Relaxed point defects in Mg2TeSe (R3m)

Each is one defect in a periodic cell, named by the atoms that it adds and removes. Nearby atoms may have rearranged, and its site needn't be the most stable one. Unless it was free, the lattice is the bulk crystal's, which may come from another functional.

Ge in place of one Se atom (GeMg24Se11Te12), relaxed in r2SCAN+rVV10:
48
Lattice="-8.7358 2.5218 -7.1566 -2.1839 -8.8263 -7.1566 -10.9197 1.2609 7.1566" pbc="T T T"
Ge -11.444 -6.002 -11.972
Mg -11.001 -3.576 -11.054
Te -8.699 -0.223 -8.325
Te -6.455 -3.963 -8.237
Te -10.943 -3.782 -8.237
Te -15.204 -3.742 -8.179
Te -4.023 -7.78 -7.564
Mg -8.751 -5.054 -7.217
Mg -6.52 -1.444 -7.181
Mg -17.32 -5.05 -7.089
Mg -13.08 -5.078 -7.105
Mg -10.961 -1.266 -7.14
Mg -4.28 -5.08 -6.994
Se -8.757 -5.008 -4.649
Se -11.035 -1.303 -4.583
Se -19.63 -1.227 -4.607
Se -15.331 -1.246 -4.563
Se -6.649 -1.211 -4.64
Se -17.399 -5.083 -4.512
Se -13.13 -5.065 -4.502
Se -4.488 -4.837 -4.479
Mg -6.7 1.377 -4.151
Mg -11.192 1.257 -3.963
Mg -10.888 -6.293 -3.884
Mg -17.487 -2.536 -3.851
Mg -8.807 -2.494 -3.878
Mg -6.598 -6.248 -3.807
Mg -13.174 -2.532 -3.794
Mg -4.468 -2.358 -3.792
Mg -15.449 1.268 -3.81
Mg -15.223 -6.334 -3.632
Te -6.564 1.302 -1.282
Te -10.73 -6.3 -1.118
Te -8.734 -2.518 -1.096
Te -10.951 1.272 -1.125
Te -13.103 -2.505 -1.001
Te -4.371 -2.425 -1.018
Te -15.323 1.254 -1.017
Mg -8.721 0.036 -0.107
Mg -10.905 -3.796 -0.003
Mg -6.546 -3.733 0.024
Mg -19.056 3.374 0.043
Mg -13.098 0.047 0.051
Mg -4.433 0.089 0.055
Se -8.802 0.047 2.477
Se -13.128 0.056 2.643
Se -4.643 0.076 2.598
Mg -10.925 -1.243 3.231

Ge in place of one Se atom (GeMg24Se11Te12, charge +2), relaxed in r2SCAN+rVV10:
48
Lattice="-8.7358 2.5218 -7.1566 -2.1839 -8.8263 -7.1566 -10.9197 1.2609 7.1566" pbc="T T T"
Ge -12.219 -5.517 -12.366
Mg -11.147 -3.309 -11.103
Te -10.966 -3.968 -8.414
Te -8.722 -0.347 -8.357
Te -6.574 -3.811 -8.205
Te -15.259 -3.783 -8.119
Te -4.212 -7.499 -7.978
Mg -10.972 -1.484 -7.273
Mg -13.091 -5.167 -7.188
Mg -8.751 2.006 -7.187
Mg -17.435 -5.037 -7.069
Mg -8.774 -4.99 -7.099
Mg -15.241 -1.239 -7.123
Se -10.93 -1.531 -4.709
Se -12.988 -5.111 -4.6
Se -19.68 -1.277 -4.629
Se -15.304 -1.349 -4.558
Se -6.652 -1.13 -4.569
Se -17.303 -5.061 -4.479
Se -8.761 -5.091 -4.537
Se -4.556 -4.58 -4.547
Se -12.463 2.867 -4.548
Mg -10.836 0.874 -3.984
Mg -15.09 -6.305 -3.817
Mg -13.122 -2.627 -3.823
Mg -8.731 -2.6 -3.811
Mg -17.526 -2.535 -3.81
Mg -10.882 -6.367 -3.697
Mg -6.503 -6.041 -3.705
Mg -4.401 -2.207 -3.744
Mg -15.745 0.953 -3.62
Mg -6.053 1.081 -3.537
Te -10.809 1.174 -1.215
Te -8.738 -2.639 -1.055
Te -13.066 -2.54 -1.06
Te -4.318 -2.429 -0.965
Te -15.194 1.271 -0.995
Te -11.022 -6.509 -0.882
Te -6.528 1.254 -0.891
Mg -10.942 -3.902 -0.017
Mg -8.734 -0.125 -0.007
Mg -17.376 -0.037 0.03
Mg -12.976 -0.018 -0.026
Mg -15.282 -3.606 0.092
Mg -4.287 0.07 0.109
Se -8.759 -0.016 2.562
Se -13.068 0.077 2.566
Mg -10.944 -1.278 3.215

Ge in place of one Se atom (GeMg24Se11Te12, charge +4), loosely relaxed in r2SCAN+rVV10:
48
Lattice="-8.7358 2.5218 -7.1566 -2.1839 -8.8263 -7.1566 -10.9197 1.2609 7.1566" pbc="T T T"
Mg -10.829 -2.938 -10.858
Ge -10.953 -6.323 -9.671
Te -4.537 -7.487 -8.278
Te -10.904 -3.921 -8.263
Te -15.309 -3.743 -8.264
Te -6.465 -3.728 -8.264
Te -8.751 -0.181 -8.274
Mg -17.467 -5.02 -7.195
Mg -13.252 -4.999 -7.113
Mg -8.543 -4.929 -7.083
Mg -15.276 -1.256 -7.147
Mg -11.009 -1.146 -7.131
Se -4.366 -5.037 -4.667
Se -6.549 -1.258 -4.668
Se -13.042 -5.145 -4.616
Se -17.313 -4.955 -4.647
Se -8.667 -5.004 -4.584
Se -10.981 -1.43 -4.64
Se -19.503 -1.164 -4.647
Se -15.179 -1.199 -4.599
Se -13.281 2.556 -4.638
Mg -4.432 -2.556 -3.968
Mg -15.213 -6.304 -3.914
Mg -13.152 -2.702 -3.909
Mg -17.356 -2.453 -3.852
Mg -8.71 -2.505 -3.851
Mg -15.467 1.31 -3.91
Mg -6.525 -6.288 -3.847
Mg -10.811 -6.243 -3.842
Mg -5.768 0.917 -3.697
Mg -12.063 0.602 -3.612
Te -4.408 -2.543 -1.186
Te -10.852 1.304 -1.193
Te -8.707 -2.56 -1.112
Te -13.006 -2.469 -1.148
Te -15.193 1.32 -1.149
Te -6.669 1.348 -1.106
Te -10.942 -6.315 -1.049
Mg -15.186 -3.708 -0.069
Mg -17.354 0.056 -0.068
Mg -10.894 -3.786 -0.04
Mg -8.774 -0.151 0.041
Mg -4.315 -0.133 0.029
Mg -13.219 -0.067 0.075
Se -8.793 0.103 2.54
Se -13.123 -0.01 2.577
Mg -10.883 -1.195 3.245
Mg -11.045 1.192 6.499

Ge in place of one Se atom (GeMg24Se11Te12, charge +1, atomic moments summing to 0.4 μB), relaxed in r2SCAN+rVV10:
48
Lattice="-8.7358 2.5218 -7.1566 -2.1839 -8.8263 -7.1566 -10.9197 1.2609 7.1566" pbc="T T T"
Ge -11.286 -6.02 -11.993
Mg -11.096 -3.515 -10.879
Te -8.667 -0.322 -8.356
Te -6.399 -4.05 -8.249
Te -15.202 -3.697 -8.175
Te -10.916 -3.745 -8.144
Te -3.875 -7.904 -7.207
Mg -8.718 -5.061 -7.206
Mg -17.369 -4.994 -7.207
Mg -6.486 -1.531 -7.195
Mg -13.079 -5.033 -7.126
Mg -10.961 -1.196 -7.111
Mg -4.238 -5.137 -6.957
Se -6.656 -1.255 -4.656
Se -17.482 -5.034 -4.629
Se -8.801 -4.986 -4.648
Se -19.716 -1.301 -4.602
Se -15.352 -1.216 -4.566
Se -11.016 -1.167 -4.555
Se -13.129 -5.005 -4.542
Se -4.512 -4.838 -4.454
Se -13.385 2.646 -4.487
Mg -15.292 -6.29 -4.203
Mg -6.638 1.279 -4.099
Mg -10.924 -6.31 -3.937
Mg -17.504 -2.511 -3.856
Mg -8.838 -2.481 -3.867
Mg -6.657 -6.185 -3.779
Mg -13.177 -2.462 -3.828
Mg -4.476 -2.355 -3.78
Mg -15.461 1.276 -3.781
Mg -11.277 1.331 -3.785
Te -6.515 1.288 -1.253
Te -10.778 -6.267 -1.182
Te -8.749 -2.524 -1.091
Te -13.115 -2.558 -1.046
Te -4.358 -2.377 -1.015
Te -15.334 1.255 -1
Te -10.934 1.274 -1.04
Mg -8.678 0.013 -0.096
Mg -18.943 3.259 -0.053
Mg -10.918 -3.797 0.002
Mg -6.54 -3.686 0.027
Mg -13.122 -0.027 0
Mg -4.402 0.097 0.136
Se -8.811 0.022 2.478
Se -13.137 0.02 2.595
Mg -10.933 -1.282 3.206

Ge in place of one Se atom (GeMg24Se11Te12, charge +3, atomic moments summing to 0.4 μB), relaxed in r2SCAN+rVV10:
48
Lattice="-8.7358 2.5218 -7.1566 -2.1839 -8.8263 -7.1566 -10.9197 1.2609 7.1566" pbc="T T T"
Mg -10.8 -3.359 -11.005
Ge -10.827 -6.208 -9.694
Te -4.471 -7.482 -8.252
Te -15.269 -3.75 -8.269
Te -6.493 -3.748 -8.259
Te -10.895 -3.832 -8.229
Te -8.718 -0.126 -8.25
Mg -17.421 -5.04 -7.214
Mg -10.984 -1.129 -7.162
Mg -13.201 -5.035 -7.126
Mg -8.59 -4.951 -7.083
Mg -15.302 -1.267 -7.138
Se -17.33 -4.969 -4.659
Se -19.523 -1.181 -4.653
Se -13.071 -5.148 -4.608
Se -4.339 -5.054 -4.632
Se -8.68 -5.014 -4.576
Se -10.989 -1.426 -4.649
Se -6.537 -1.254 -4.635
Se -15.223 -1.225 -4.594
Mg -15.252 -6.325 -3.889
Mg -10.841 -6.263 -3.852
Mg -6.52 -6.293 -3.864
Mg -13.168 -2.689 -3.902
Mg -17.389 -2.472 -3.864
Mg -8.712 -2.505 -3.86
Mg -4.385 -2.548 -3.922
Mg -15.47 1.288 -3.907
Mg -6.052 1.097 -3.823
Mg -11.884 0.708 -3.63
Te -4.423 -2.543 -1.153
Te -10.877 -6.274 -1.059
Te -13.051 -2.482 -1.135
Te -8.701 -2.518 -1.112
Te -15.234 1.291 -1.139
Te -10.943 1.259 -1.117
Te -6.6 1.325 -1.092
Mg -10.893 -3.734 -0.05
Mg -15.216 -3.701 -0.027
Mg -8.786 -0.079 0.022
Mg -4.304 -0.1 -0.01
Mg -17.368 0.023 -0.032
Mg -13.177 -0.035 0.064
Se -4.553 0.024 2.505
Se -8.817 0.078 2.543
Se -13.131 -0.012 2.594
Mg -10.929 -1.226 3.269
Mg -10.963 1.239 6.521

Ge in place of one Se atom (GeMg48Se23Te24, charge -2), relaxed in r2SCAN+rVV10:
96
Lattice="4.3679 -12.609 -7.1566 8.7358 -10.0872 7.1566 -10.9197 -11.3481 0" pbc="T T T"
Mg 4.371 -12.606 -7.009
Se -2.104 -23.973 -4.582
Se -0.008 -20.204 -4.585
Se -4.33 -20.111 -4.579
Se 2.147 -16.456 -4.565
Se -2.179 -16.37 -4.573
Se 6.598 -16.449 -4.565
Se -0.072 -12.605 -4.559
Se 2.163 -8.763 -4.556
Ge 4.369 -12.616 -4.527
Mg -4.45 -25.17 -3.901
Mg 0.035 -25.21 -3.853
Mg -6.542 -21.54 -3.91
Mg -2.216 -21.467 -3.87
Mg 2.198 -21.425 -3.853
Mg -4.357 -17.638 -3.851
Mg 2.268 -13.823 -3.893
Mg -0.008 -17.68 -3.85
Mg 4.377 -17.612 -3.849
Mg -2.209 -13.849 -3.833
Mg 0.041 -10.097 -3.84
Te 0.027 -25.236 -1.062
Te 4.388 -25.222 -1.05
Te -2.191 -21.443 -1.076
Te 2.199 -21.433 -1.065
Te 10.938 -21.447 -1.134
Te -0.012 -17.653 -1.055
Te -4.378 -17.629 -1.06
Te 4.396 -17.638 -1.053
Te -6.568 -13.856 -1.052
Te -4.375 -10.091 -1.053
Te 2.193 -29.021 -1.038
Te 6.58 -21.445 -1.04
Te 8.783 -17.678 -1.034
Te -2.195 -13.869 -1.035
Te 2.148 -13.892 -1.013
Te 6.617 -13.905 -1.033
Te 0.019 -10.079 -1.044
Te 4.372 -10.021 -1.041
Te -2.177 -6.283 -1.042
Te 2.186 -6.256 -1.038
Mg 4.37 -30.32 0.026
Mg 2.202 -26.497 0.016
Mg 6.582 -26.48 0.018
Mg -0.004 -22.702 -0.028
Mg 4.385 -22.693 0.011
Mg 8.805 -22.681 0.049
Mg -2.204 -18.922 -0.016
Mg 2.203 -18.892 -0.023
Mg 6.574 -18.91 0.014
Mg 8.762 -15.158 0.033
Mg -4.392 -15.116 0.026
Mg -0.007 -15.134 0.049
Mg 4.387 -15.087 -0.006
Mg 2.231 -11.354 -0.006
Mg 6.518 -11.369 -0.034
Mg -6.606 -11.325 0.024
Mg -2.171 -11.334 0.003
Mg -4.358 -7.56 0.005
Mg 0.015 -7.551 0.01
Mg 4.353 -7.539 0.032
Mg -2.133 -3.736 0.044
Mg 2.136 -3.723 0.046
Mg 10.952 -18.986 0.054
Se -0.007 -22.69 2.532
Se -2.189 -18.915 2.543
Se 2.211 -18.895 2.538
Se 6.552 -11.349 2.54
Se 2.185 -26.463 2.581
Se 4.332 -22.686 2.578
Se 6.566 -18.911 2.584
Se -4.355 -15.136 2.591
Se -0.01 -15.146 2.618
Se 4.386 -15.125 2.582
Se 8.748 -15.139 2.586
Se -2.136 -11.343 2.574
Se 2.207 -11.34 2.584
Se 0.013 -7.556 2.582
Se 4.365 -7.553 2.585
Mg -0.003 -27.732 3.334
Mg -2.194 -23.965 3.28
Mg 2.153 -23.947 3.323
Mg -4.382 -20.181 3.282
Mg 0.015 -20.161 3.269
Mg 4.38 -20.161 3.319
Mg -6.547 -16.401 3.339
Mg -2.192 -16.414 3.339
Mg 2.204 -16.383 3.317
Mg 6.568 -16.388 3.328
Mg 0.036 -12.61 3.315
Mg 4.392 -12.601 3.33
Mg 2.197 -8.818 3.328
Te -0.009 -20.179 6.009
Te 8.736 -12.588 6.022
Te 2.182 -16.395 6.103
Te 4.389 -12.599 6.114

Ge in place of one Se atom (GeMg48Se23Te24, charge -1, atomic moments summing to 0.4 μB), relaxed in r2SCAN+rVV10:
96
Lattice="4.3679 -12.609 -7.1566 8.7358 -10.0872 7.1566 -10.9197 -11.3481 0" pbc="T T T"
Mg -6.448 -23.889 -7.028
Se -2.112 -23.973 -4.583
Se -0.019 -20.205 -4.583
Se -4.341 -20.109 -4.58
Se 2.122 -16.464 -4.569
Se 6.595 -16.489 -4.584
Se -2.197 -16.37 -4.573
Se -0.094 -12.606 -4.571
Ge 4.308 -12.643 -4.423
Mg -4.382 -25.249 -3.986
Mg -6.588 -21.431 -3.986
Mg -2.215 -21.46 -3.851
Mg 4.357 -17.634 -3.851
Mg 0.009 -10.09 -3.85
Mg 0.038 -25.217 -3.835
Mg 2.185 -21.432 -3.844
Mg -0.039 -17.689 -3.837
Mg -4.373 -17.626 -3.831
Mg -2.236 -13.853 -3.832
Mg 2.132 -13.894 -3.847
Te 4.373 -25.212 -1.056
Te -2.194 -21.439 -1.059
Te 2.18 -21.43 -1.058
Te 6.565 -21.433 -1.059
Te 4.367 -17.644 -1.061
Te 8.742 -17.646 -1.052
Te 6.564 -13.875 -1.115
Te -4.345 -10.077 -1.064
Te 0.012 -10.08 -1.06
Te 4.369 -10.07 -1.113
Te -2.178 -6.282 -1.057
Te 2.186 -6.29 -1.053
Te 2.19 -29.005 -1.032
Te 0.004 -25.22 -1.046
Te 10.965 -21.452 -1.027
Te -0.028 -17.659 -1.046
Te -4.384 -17.641 -1.042
Te -6.567 -13.857 -1.046
Te -2.208 -13.872 -1.041
Te 2.131 -13.894 -1.013
Te -0.001 -2.463 -1.027
Mg 4.394 -30.244 0.027
Mg 2.188 -26.476 0.021
Mg 6.564 -26.461 0.017
Mg -0.011 -22.693 0.008
Mg 4.372 -22.685 0.006
Mg 8.756 -22.686 0.035
Mg -2.209 -18.923 0.02
Mg 2.181 -18.898 -0.005
Mg 6.551 -18.904 0.003
Mg 10.912 -18.922 0.026
Mg -4.391 -15.124 0.034
Mg -0.031 -15.142 0.046
Mg 4.375 -15.099 -0.024
Mg 8.714 -15.114 0.015
Mg 6.522 -11.363 -0.026
Mg -6.532 -11.332 0.023
Mg -2.164 -11.344 0.008
Mg 2.215 -11.349 -0.022
Mg -4.359 -7.555 0.009
Mg 0.003 -7.559 0.005
Mg 4.359 -7.588 0.014
Mg -2.174 -3.759 0.036
Mg 2.162 -3.774 0.026
Se 2.175 -26.452 2.587
Se -0.022 -22.678 2.575
Se 4.323 -22.679 2.572
Se -2.192 -18.918 2.586
Se 2.191 -18.897 2.56
Se 6.551 -18.902 2.569
Se 10.859 -18.818 2.573
Se -4.355 -15.137 2.598
Se -0.01 -15.14 2.611
Se 4.378 -15.12 2.558
Se 8.714 -15.087 2.585
Se -2.147 -11.347 2.576
Se 2.2 -11.341 2.562
Se 6.544 -11.345 2.555
Se -0.001 -7.565 2.574
Se 4.385 -7.596 2.584
Mg -0.03 -27.692 3.321
Mg -2.206 -23.93 3.348
Mg 2.151 -23.937 3.328
Mg -4.365 -20.194 3.348
Mg 0.007 -20.157 3.306
Mg 4.371 -20.157 3.311
Mg -6.531 -16.43 3.323
Mg -2.186 -16.404 3.344
Mg 2.199 -16.377 3.305
Mg 6.552 -16.38 3.314
Mg 0.03 -12.608 3.312
Mg 4.375 -12.603 3.313
Mg 2.186 -8.825 3.312
Te 0.052 -20.137 6.071
Te 2.202 -16.369 6.09
Te 4.377 -12.595 6.097
